Relaxed structures from a DFT study of the Σ3 (10-10) twin boundary in corundum Al2O3

They can include metastable forms and reference structures, such as a clean host or a free molecule. Learned potentials proposed many of the starting structures, and made any amorphous part.

The boundary's supercell (176 Al and 264 O atoms), relaxed in r2SCAN:
440
Lattice="9.519 0 0 4.7595 12.9954 0 0 4.3317 30.3154" pbc="T T T"
Al 4.758 1.924 0
Al 9.517 1.924 0
O 3.3 3.249 0
O 8.059 3.249 0
Al 4.758 4.574 0
Al 9.517 4.574 0
Al 4.761 8.421 0
Al 9.521 8.422 0
O 6.219 9.747 0
O 10.979 9.747 0
Al 4.761 11.072 0
Al 9.521 11.072 0
O 6.409 5.415 0.109
O 11.169 5.414 0.109
O 7.869 11.912 0.109
O 12.629 11.912 0.109
O 5.486 3.248 1.263
O 10.246 3.248 1.263
O 4.033 9.746 1.263
O 8.793 9.746 1.263
Al 2.38 0.241 1.374
Al 7.14 0.241 1.374
Al 2.377 4.09 1.372
Al 7.136 4.09 1.372
O 3.836 5.415 1.375
O 8.596 5.415 1.375
Al 7.139 6.739 1.374
Al 11.898 6.739 1.374
Al 7.142 10.587 1.372
Al 11.902 10.587 1.372
O 5.683 11.913 1.375
O 10.442 11.913 1.375
O 4.03 1.083 1.485
O 8.79 1.083 1.485
O 5.489 7.581 1.485
O 10.248 7.581 1.485
O 6.406 5.414 2.632
O 11.166 5.414 2.632
O 7.872 11.912 2.632
O 12.632 11.912 2.632
Al 4.755 2.408 2.749
Al 9.514 2.408 2.749
Al 4.764 8.906 2.749
Al 9.524 8.906 2.749
O 1.457 1.081 2.751
O 6.217 1.081 2.751
Al 4.758 6.256 2.751
Al 9.517 6.256 2.751
O 3.302 7.579 2.751
O 8.062 7.579 2.751
Al 4.761 12.754 2.751
Al 9.521 12.754 2.751
O 3.104 3.249 2.857
O 7.863 3.249 2.857
O 6.415 9.747 2.857
O 11.175 9.747 2.857
O 4.026 1.084 4.01
O 8.786 1.084 4.01
O 5.493 7.581 4.01
O 10.252 7.581 4.01
Al 2.376 1.924 4.121
Al 7.135 1.924 4.121
O 5.674 3.245 4.125
O 10.433 3.245 4.124
Al 2.373 4.574 4.116
Al 7.133 4.574 4.116
Al 7.144 8.422 4.121
Al 11.903 8.421 4.121
O 3.845 9.743 4.124
O 8.605 9.743 4.124
Al 7.146 11.072 4.116
Al 11.905 11.072 4.116
O 4.022 5.42 4.239
O 8.782 5.42 4.239
O 5.497 11.918 4.238
O 10.257 11.918 4.238
O 3.1 3.26 5.377
O 7.859 3.26 5.377
O 6.42 9.757 5.377
O 11.179 9.757 5.377
Al 4.753 4.096 5.506
Al 9.512 4.096 5.506
O 6.209 5.414 5.477
O 10.969 5.414 5.477
Al 4.765 6.738 5.501
Al 9.525 6.738 5.501
Al 4.766 10.594 5.505
Al 9.526 10.594 5.505
O 8.07 11.912 5.477
O 12.829 11.912 5.477
Al 4.754 13.236 5.501
Al 9.514 13.236 5.501
O 1.641 1.087 5.631
O 6.401 1.087 5.631
O 3.118 7.585 5.631
O 7.878 7.585 5.631
O 3.818 1.089 6.844
O 8.577 1.089 6.844
Al 2.361 2.428 6.839
Al 7.121 2.428 6.839
O 4.025 5.422 6.786
O 8.785 5.422 6.785
O 5.702 7.587 6.844
O 10.461 7.587 6.844
Al 7.158 8.926 6.839
Al 11.918 8.926 6.839
O 5.494 11.92 6.785
O 10.253 11.92 6.785
Al 2.362 6.249 6.859
Al 7.122 6.249 6.859
Al 7.157 12.746 6.859
Al 11.916 12.746 6.859
O 5.466 3.242 6.984
O 10.226 3.242 6.984
O 4.053 9.739 6.984
O 8.812 9.739 6.984
Al 4.694 1.903 8.265
Al 9.453 1.903 8.265
O 3.281 3.162 8.266
O 8.041 3.162 8.266
Al 4.82 4.57 8.265
Al 9.579 4.57 8.265
O 1.647 5.438 8.266
O 6.406 5.438 8.266
O 3.137 7.653 8.266
O 7.896 7.653 8.265
Al 4.825 8.401 8.265
Al 9.585 8.401 8.265
O 6.238 9.66 8.266
O 10.998 9.66 8.266
Al 4.699 11.067 8.265
Al 9.459 11.068 8.265
O 7.873 11.936 8.266
O 12.632 11.936 8.266
O 6.383 14.151 8.265
O 11.142 14.151 8.265
O 0.707 3.242 9.547
O 5.466 3.242 9.547
O 4.053 9.739 9.547
O 8.812 9.739 9.547
Al 2.361 2.428 9.691
Al 7.121 2.428 9.691
O 4.025 5.422 9.746
O 8.785 5.422 9.746
Al 2.362 6.249 9.672
Al 7.122 6.249 9.672
O 5.702 7.586 9.687
O 10.461 7.586 9.687
Al 7.158 8.925 9.692
Al 11.918 8.926 9.692
O 5.494 11.92 9.746
O 10.254 11.92 9.746
Al 7.157 12.746 9.672
Al 11.917 12.746 9.672
O 8.577 14.084 9.687
O 13.337 14.084 9.687
O 3.118 7.584 10.9
O 7.878 7.584 10.9
O 6.401 14.082 10.9
O 11.161 14.082 10.9
Al 4.753 4.096 11.025
Al 9.512 4.096 11.025
Al 4.765 6.738 11.029
Al 9.525 6.738 11.03
Al 4.766 10.593 11.025
Al 9.526 10.593 11.025
Al 4.754 13.236 11.03
Al 9.514 13.236 11.029
O 1.449 5.414 11.054
O 6.209 5.414 11.054
O 8.07 11.912 11.054
O 12.83 11.912 11.054
O 3.099 3.259 11.155
O 7.859 3.259 11.155
O 6.42 9.757 11.155
O 11.179 9.757 11.155
O 4.022 5.42 12.293
O 8.781 5.42 12.293
O 5.498 11.918 12.293
O 10.257 11.918 12.293
Al 2.376 1.924 12.41
Al 7.136 1.924 12.41
O 0.914 3.245 12.407
O 5.674 3.245 12.407
Al 2.373 4.574 12.415
Al 7.133 4.574 12.415
Al 7.143 8.421 12.41
Al 11.903 8.421 12.41
O 3.845 9.743 12.407
O 8.605 9.743 12.407
Al 7.146 11.072 12.415
Al 11.906 11.072 12.415
O 5.492 7.581 12.521
O 10.252 7.581 12.521
O 8.787 14.079 12.521
O 13.546 14.079 12.521
O 3.104 3.249 13.675
O 7.863 3.249 13.675
O 6.415 9.747 13.675
O 11.175 9.747 13.675
Al 4.755 2.408 13.783
Al 9.514 2.408 13.783
Al 4.756 6.255 13.781
Al 9.516 6.255 13.781
O 3.301 7.578 13.78
O 8.061 7.578 13.779
Al 4.764 8.906 13.783
Al 9.524 8.906 13.783
Al 4.763 12.753 13.781
Al 9.522 12.753 13.781
O 6.218 14.076 13.78
O 10.977 14.076 13.78
O 1.646 5.414 13.898
O 6.405 5.414 13.898
O 7.873 11.912 13.898
O 12.633 11.912 13.898
O 5.486 7.582 15.047
O 10.246 7.582 15.047
O 8.792 14.079 15.047
O 13.552 14.079 15.047
Al 2.376 4.09 15.16
Al 7.136 4.09 15.16
O 3.835 5.415 15.158
O 8.594 5.415 15.158
Al 2.376 6.739 15.155
Al 7.136 6.739 15.155
Al 7.143 10.588 15.16
Al 11.902 10.588 15.16
O 5.684 11.912 15.158
O 10.444 11.912 15.158
Al 7.143 13.237 15.155
Al 11.902 13.237 15.155
O 0.727 3.248 15.269
O 5.486 3.248 15.269
O 4.033 9.745 15.269
O 8.792 9.745 15.269
O 1.646 5.415 16.418
O 6.405 5.415 16.418
O 7.873 11.913 16.418
O 12.633 11.913 16.418
O 3.301 3.251 16.536
O 8.061 3.251 16.536
Al 4.756 4.574 16.535
Al 9.516 4.574 16.535
Al 4.755 8.421 16.532
Al 9.514 8.421 16.532
O 6.218 9.749 16.536
O 10.977 9.749 16.536
Al 4.763 11.072 16.535
Al 9.522 11.072 16.535
Al 4.764 14.919 16.533
Al 9.523 14.919 16.533
O 3.104 7.58 16.64
O 7.863 7.58 16.64
O 6.415 14.078 16.64
O 11.175 14.078 16.64
O 0.732 3.248 17.794
O 5.492 3.248 17.794
O 4.027 9.746 17.794
O 8.787 9.746 17.794
Al 2.373 6.255 17.9
Al 7.132 6.255 17.9
O 5.674 7.584 17.908
O 10.433 7.584 17.908
Al 2.376 8.906 17.905
Al 7.135 8.906 17.905
Al 7.146 12.753 17.9
Al 11.906 12.753 17.9
O 8.605 14.082 17.909
O 13.364 14.082 17.909
Al 7.143 15.403 17.905
Al 11.902 15.403 17.905
O 4.021 5.41 18.022
O 8.781 5.41 18.022
O 5.497 11.907 18.022
O 10.257 11.907 18.022
O 3.099 7.57 19.161
O 7.859 7.57 19.161
O 6.42 14.068 19.161
O 11.179 14.068 19.161
Al 4.765 4.091 19.286
Al 9.524 4.091 19.286
O 1.449 5.416 19.261
O 6.208 5.416 19.261
Al 4.753 6.734 19.29
Al 9.512 6.734 19.29
Al 4.754 10.589 19.286
Al 9.514 10.589 19.286
O 8.07 11.913 19.261
O 12.829 11.913 19.261
Al 4.766 13.231 19.29
Al 9.526 13.231 19.29
O 3.118 3.245 19.415
O 7.877 3.245 19.415
O 6.401 9.743 19.415
O 11.16 9.743 19.415
O 0.942 3.243 20.628
O 5.701 3.243 20.629
Al 2.362 4.581 20.643
Al 7.121 4.581 20.643
O 4.025 5.407 20.569
O 8.784 5.407 20.569
Al 2.361 8.402 20.624
Al 7.121 8.402 20.624
O 3.817 9.741 20.629
O 8.577 9.741 20.629
Al 7.157 11.079 20.643
Al 11.916 11.078 20.643
O 5.494 11.905 20.569
O 10.253 11.905 20.569
Al 7.158 14.899 20.624
Al 11.917 14.899 20.624
O 5.466 7.588 20.768
O 10.226 7.588 20.768
O 8.812 14.085 20.768
O 13.571 14.086 20.768
O 3.136 3.176 22.05
O 7.896 3.176 22.05
O 1.646 5.391 22.05
O 6.406 5.391 22.05
O 3.281 7.667 22.05
O 8.04 7.667 22.05
O 11.142 9.674 22.05
O 7.872 11.889 22.05
O 12.632 11.889 22.05
O 6.238 14.165 22.05
O 10.997 14.165 22.05
Al 4.82 6.26 22.05
Al 9.579 6.26 22.05
Al 4.694 8.926 22.05
Al 9.453 8.926 22.05
O 6.382 9.674 22.05
Al 4.699 12.758 22.05
Al 9.459 12.757 22.05
Al 4.825 15.424 22.05
Al 9.585 15.424 22.05
O 5.466 7.588 23.332
O 10.226 7.588 23.331
O 4.053 14.086 23.332
O 8.812 14.085 23.332
Al 2.362 4.581 23.457
Al 7.122 4.581 23.457
O 4.025 5.407 23.53
O 8.785 5.407 23.53
Al 2.361 8.402 23.476
Al 7.12 8.402 23.476
O 3.817 9.741 23.471
O 8.577 9.741 23.471
Al 7.156 11.078 23.456
Al 11.916 11.078 23.457
O 5.494 11.905 23.53
O 10.253 11.905 23.53
Al 7.158 14.899 23.476
Al 11.917 14.899 23.476
O 5.701 16.238 23.471
O 10.461 16.238 23.471
O 6.401 9.742 24.684
O 11.16 9.742 24.684
O 7.878 16.24 24.684
O 12.637 16.24 24.684
Al 4.765 4.091 24.814
Al 9.525 4.091 24.814
O 1.449 5.415 24.838
O 6.209 5.415 24.838
Al 4.753 6.734 24.81
Al 9.512 6.734 24.81
Al 4.754 10.589 24.814
Al 9.513 10.589 24.814
O 3.31 11.913 24.838
O 8.069 11.913 24.838
Al 4.766 13.231 24.81
Al 9.526 13.231 24.81
O 3.099 7.57 24.939
O 7.859 7.57 24.939
O 6.419 14.067 24.938
O 11.179 14.067 24.938
O 4.022 5.409 26.077
O 8.781 5.409 26.077
O 5.497 11.907 26.077
O 10.256 11.907 26.077
Al 2.373 6.255 26.2
Al 7.133 6.255 26.2
O 5.674 7.584 26.191
O 10.433 7.584 26.191
Al 2.375 8.906 26.195
Al 7.135 8.906 26.195
Al 7.146 12.753 26.199
Al 11.905 12.753 26.2
O 3.845 14.082 26.191
O 8.605 14.082 26.191
Al 7.143 15.403 26.195
Al 11.903 15.403 26.195
O 4.026 9.746 26.305
O 8.786 9.746 26.305
O 5.492 16.243 26.305
O 10.252 16.243 26.305
O 3.104 7.58 27.458
O 7.863 7.58 27.458
O 6.415 14.078 27.458
O 11.175 14.078 27.458
Al 4.758 4.574 27.565
Al 9.517 4.573 27.565
Al 4.755 8.421 27.567
Al 9.514 8.421 27.567
O 6.216 9.748 27.564
O 10.976 9.749 27.564
Al 4.761 11.071 27.565
Al 9.521 11.071 27.564
Al 4.764 14.919 27.567
Al 9.524 14.919 27.567
O 8.062 16.246 27.564
O 12.821 16.246 27.564
O 1.647 5.416 27.683
O 6.406 5.416 27.683
O 3.113 11.913 27.683
O 7.872 11.913 27.683
O 4.03 9.746 28.83
O 8.79 9.746 28.83
O 5.489 16.244 28.83
O 10.248 16.244 28.83
O 3.836 5.415 28.94
O 8.596 5.415 28.94
Al 2.377 6.74 28.944
Al 7.136 6.74 28.944
Al 2.38 10.588 28.941
Al 7.14 10.588 28.941
O 5.683 11.912 28.94
O 10.442 11.912 28.94
Al 7.142 13.237 28.944
Al 11.901 13.237 28.944
Al 7.138 17.086 28.941
Al 11.898 17.086 28.941
O 5.486 7.581 29.053
O 10.246 7.581 29.053
O 4.033 14.079 29.052
O 8.792 14.079 29.052
O 1.65 5.415 30.206
O 6.409 5.415 30.206
O 3.11 11.913 30.206
O 7.869 11.913 30.206
